Relaxed crystal structures

Hf2RuBi2 (I4/mmm), relaxed in r2SCAN:
{"group": "I4/mmm", "cell": {"a": 3.203, "c": 23.897}, "sites": [["Ru", "2a", 0, 0, 0], ["Hf", "4e", 0, 0, 0.4313], ["Bi", "4e", 0, 0, 0.1679]]}

NaHf2RuBi2 (P4/mmm), relaxed in r2SCAN:
{"group": "P4/mmm", "cell": {"a": 3.284, "c": 12.773}, "sites": [["Ru", "1a", 0, 0, 0], ["Hf", "2h", 0.5, 0.5, 0.1256], ["Bi", "2g", 0, 0, 0.301], ["Na", "1d", 0.5, 0.5, 0.5]]}

LiHf2RuBi2 (P4/mmm), relaxed in r2SCAN:
{"group": "P4/mmm", "cell": {"a": 3.256, "c": 12.339}, "sites": [["Ru", "1a", 0, 0, 0], ["Hf", "2h", 0.5, 0.5, 0.131], ["Bi", "2g", 0, 0, 0.3167], ["Li", "1d", 0.5, 0.5, 0.5]]}

NaHf12Ru10Bi4 (P4/mmm), relaxed in r2SCAN:
{"group": "P4/mmm", "cell": {"a": 4.554, "c": 26.124}, "sites": [["Ru", "2f", 0, 0.5, 0], ["Hf", "2g", 0, 0, 0.0623], ["Hf", "2h", 0.5, 0.5, 0.0623], ["Ru", "4i", 0, 0.5, 0.1239], ["Hf", "2g", 0, 0, 0.1866], ["Hf", "2h", 0.5, 0.5, 0.1866], ["Ru", "4i", 0, 0.5, 0.2485], ["Hf", "2g", 0, 0, 0.3113], ["Hf", "2h", 0.5, 0.5, 0.3115], ["Bi", "4i", 0, 0.5, 0.4005], ["Na", "1b", 0, 0, 0.5]]}

NaTi4W18Bi4 (P4/mmm), relaxed in r2SCAN:
{"group": "P4/mmm", "cell": {"a": 4.513, "c": 25.077}, "sites": [["W", "2f", 0, 0.5, 0], ["W", "2g", 0, 0, 0.0631], ["W", "2h", 0.5, 0.5, 0.0631], ["W", "4i", 0, 0.5, 0.125], ["W", "2g", 0, 0, 0.1891], ["W", "2h", 0.5, 0.5, 0.1891], ["W", "4i", 0, 0.5, 0.2503], ["Ti", "2g", 0, 0, 0.3124], ["Ti", "2h", 0.5, 0.5, 0.3124], ["Bi", "4i", 0, 0.5, 0.3944], ["Na", "1b", 0, 0, 0.5]]}

NaTi4Ta14Re16Bi4 (P4/mmm), relaxed in r2SCAN:
{"group": "P4/mmm", "cell": {"a": 4.52, "c": 34.55}, "sites": [["Ta", "1a", 0, 0, 0], ["Ta", "1c", 0.5, 0.5, 0], ["Re", "4i", 0, 0.5, 0.046], ["Ta", "2g", 0, 0, 0.0921], ["Ta", "2h", 0.5, 0.5, 0.0921], ["Re", "4i", 0, 0.5, 0.1381], ["Ta", "2g", 0, 0, 0.1842], ["Ta", "2h", 0.5, 0.5, 0.1842], ["Re", "4i", 0, 0.5, 0.2299], ["Ta", "2g", 0, 0, 0.276], ["Ta", "2h", 0.5, 0.5, 0.276], ["Re", "4i", 0, 0.5, 0.3219], ["Ti", "2g", 0, 0, 0.3638], ["Ti", "2h", 0.5, 0.5, 0.3638], ["Bi", "4i", 0, 0.5, 0.4233], ["Na", "1b", 0, 0, 0.5]]}

KTi4Ta14Re16Bi4 (P4/mmm), relaxed in r2SCAN:
{"group": "P4/mmm", "cell": {"a": 4.522, "c": 35.219}, "sites": [["Ta", "1a", 0, 0, 0], ["Ta", "1c", 0.5, 0.5, 0], ["Re", "4i", 0, 0.5, 0.0451], ["Ta", "2g", 0, 0, 0.0904], ["Ta", "2h", 0.5, 0.5, 0.0904], ["Re", "4i", 0, 0.5, 0.1355], ["Ta", "2g", 0, 0, 0.1807], ["Ta", "2h", 0.5, 0.5, 0.1807], ["Re", "4i", 0, 0.5, 0.2255], ["Ta", "2g", 0, 0, 0.2707], ["Ta", "2h", 0.5, 0.5, 0.2707], ["Re", "4i", 0, 0.5, 0.3157], ["Ti", "2g", 0, 0, 0.3569], ["Ti", "2h", 0.5, 0.5, 0.3567], ["Bi", "4i", 0, 0.5, 0.415], ["K", "1b", 0, 0, 0.5]]}

LiTi4Ta14Re16Bi4 (P4/mmm), relaxed in r2SCAN:
{"group": "P4/mmm", "cell": {"a": 4.519, "c": 33.948}, "sites": [["Ta", "1a", 0, 0, 0], ["Ta", "1c", 0.5, 0.5, 0], ["Re", "4i", 0, 0.5, 0.0468], ["Ta", "2g", 0, 0, 0.0938], ["Ta", "2h", 0.5, 0.5, 0.0938], ["Re", "4i", 0, 0.5, 0.1406], ["Ta", "2g", 0, 0, 0.1875], ["Ta", "2h", 0.5, 0.5, 0.1875], ["Re", "4i", 0, 0.5, 0.234], ["Ta", "2g", 0, 0, 0.2809], ["Ta", "2h", 0.5, 0.5, 0.2809], ["Re", "4i", 0, 0.5, 0.3277], ["Ti", "2g", 0, 0, 0.3702], ["Ti", "2h", 0.5, 0.5, 0.3702], ["Bi", "4i", 0, 0.5, 0.4312], ["Li", "1b", 0, 0, 0.5]]}

LiHf4Ta14Re16Bi4 (P4/mmm), relaxed in r2SCAN:
{"group": "P4/mmm", "cell": {"a": 4.525, "c": 34.867}, "sites": [["Ta", "1a", 0, 0, 0], ["Ta", "1c", 0.5, 0.5, 0], ["Re", "4i", 0, 0.5, 0.0455], ["Ta", "2g", 0, 0, 0.0913], ["Ta", "2h", 0.5, 0.5, 0.0913], ["Re", "4i", 0, 0.5, 0.1367], ["Ta", "2g", 0, 0, 0.1827], ["Ta", "2h", 0.5, 0.5, 0.1827], ["Re", "4i", 0, 0.5, 0.2275], ["Ta", "2g", 0, 0, 0.2739], ["Ta", "2h", 0.5, 0.5, 0.2739], ["Re", "4i", 0, 0.5, 0.3186], ["Hf", "2g", 0, 0, 0.366], ["Hf", "2h", 0.5, 0.5, 0.3663], ["Bi", "4i", 0, 0.5, 0.4341], ["Li", "1b", 0, 0, 0.5]]}

LiHf4Ta14Re16Bi4 (Amm2), relaxed in r2SCAN:
{"group": "Amm2", "cell": {"a": 4.527, "b": 4.526, "c": 70.148}, "sites": [["Ta", "2a", 0, 0, 0], ["Ta", "2b", 0.5, 0, 0.5], ["Ta", "2a", 0, 0, 0.0454], ["Ta", "2b", 0.5, 0, 0.5454], ["Ta", "2a", 0, 0, 0.9546], ["Ta", "2b", 0.5, 0, 0.4546], ["Ta", "2a", 0, 0, 0.0908], ["Ta", "2b", 0.5, 0, 0.5908], ["Ta", "2a", 0, 0, 0.9092], ["Ta", "2b", 0.5, 0, 0.4092], ["Ta", "2a", 0, 0, 0.1361], ["Ta", "2b", 0.5, 0, 0.6361], ["Ta", "2a", 0, 0, 0.8639], ["Ta", "2b", 0.5, 0, 0.3639], ["Hf", "2a", 0, 0, 0.1819], ["Hf", "2b", 0.5, 0, 0.682], ["Hf", "2a", 0, 0, 0.8181], ["Hf", "2b", 0.5, 0, 0.3181], ["Re", "2b", 0.5, 0, 0.0226], ["Re", "2a", 0, 0, 0.5226], ["Re", "2b", 0.5, 0, 0.9774], ["Re", "2a", 0, 0, 0.4774], ["Re", "2b", 0.5, 0, 0.0679], ["Re", "2a", 0, 0, 0.5679], ["Re", "2b", 0.5, 0, 0.9321], ["Re", "2a", 0, 0, 0.4321], ["Re", "2b", 0.5, 0, 0.1131], ["Re", "2a", 0, 0, 0.6131], ["Re", "2b", 0.5, 0, 0.8869], ["Re", "2a", 0, 0, 0.3869], ["Re", "2b", 0.5, 0, 0.1583], ["Re", "2a", 0, 0, 0.6583], ["Re", "2b", 0.5, 0, 0.8417], ["Re", "2a", 0, 0, 0.3417], ["Bi", "2b", 0.5, 0, 0.2155], ["Bi", "2a", 0, 0, 0.7155], ["Bi", "2b", 0.5, 0, 0.7842], ["Bi", "2a", 0, 0, 0.2854], ["Li", "2a", 0, 0, 0.245]]}

LiHf4Ta14Re16Bi4 (Cm), relaxed in r2SCAN:
{"group": "Cm", "cell": {"a": 6.402, "b": 6.403, "c": 34.951, "beta": 92.61}, "sites": [["Ta", "2a", 0, 0, 0], ["Ta", "2a", 0.5, 0, 0], ["Ta", "2a", 0.0227, 0, 0.0912], ["Ta", "2a", 0.5227, 0, 0.0912], ["Ta", "2a", 0.9773, 0, 0.9088], ["Ta", "2a", 0.4773, 0, 0.9088], ["Ta", "2a", 0.0453, 0, 0.1823], ["Ta", "2a", 0.5453, 0, 0.1823], ["Ta", "2a", 0.9547, 0, 0.8177], ["Ta", "2a", 0.4547, 0, 0.8177], ["Ta", "2a", 0.0679, 0, 0.2734], ["Ta", "2a", 0.5679, 0, 0.2734], ["Ta", "2a", 0.9321, 0, 0.7266], ["Ta", "2a", 0.4321, 0, 0.7266], ["Hf", "2a", 0.0907, 0, 0.3653], ["Hf", "2a", 0.5908, 0, 0.3656], ["Hf", "2a", 0.9091, 0, 0.6346], ["Hf", "2a", 0.4095, 0, 0.6346], ["Re", "4b", 0.2613, 0.25, 0.0455], ["Re", "4b", 0.2387, 0.25, 0.9545], ["Re", "4b", 0.2839, 0.25, 0.1365], ["Re", "4b", 0.2161, 0.25, 0.8635], ["Re", "4b", 0.3064, 0.25, 0.2271], ["Re", "4b", 0.1936, 0.25, 0.7729], ["Re", "4b", 0.329, 0.25, 0.318], ["Re", "4b", 0.171, 0.25, 0.682], ["Bi", "4b", 0.3575, 0.25, 0.4328], ["Bi", "4b", 0.1429, 0.2499, 0.5677], ["Li", "2a", 0.1224, 0, 0.4947]]}
